Relaxed structures from a DFT study of these cases:
- SrO (Fm-3m)
- rock-salt SrO; stress-free
- wurtzite SrO; stress-free

They can include metastable forms, forms that only their symmetry keeps from distorting, and reference structures, such as a clean host or a free molecule. Many lattices were held, and may come from another functional. Learned potentials proposed many of the starting structures, and made any amorphous part.

A crystal, started in the wurtzite structure (SrO), relaxed in PBEsol with the lattice free:
{"group": "P6_3/mmc", "cell": {"a": 4.239, "c": 5.111}, "sites": [["O", "2c", "1/3", "2/3", 0.25], ["Sr", "2d", "1/3", "2/3", 0.75]]}

A crystal, started in the wurtzite structure (SrO), loosely relaxed in r2SCAN+rVV10 with the lattice free:
{"group": "P6_3/mmc", "cell": {"a": 4.256, "c": 5.13}, "sites": [["O", "2d", "1/3", "2/3", 0.75], ["Sr", "2c", "1/3", "2/3", 0.25]]}

A crystal, started in the wurtzite structure (SrO), loosely relaxed in LDA with the lattice free:
{"group": "P6_3/mmc", "cell": {"a": 4.194, "c": 5.054}, "sites": [["O", "2c", "1/3", "2/3", 0.25], ["Sr", "2d", "1/3", "2/3", 0.75]]}
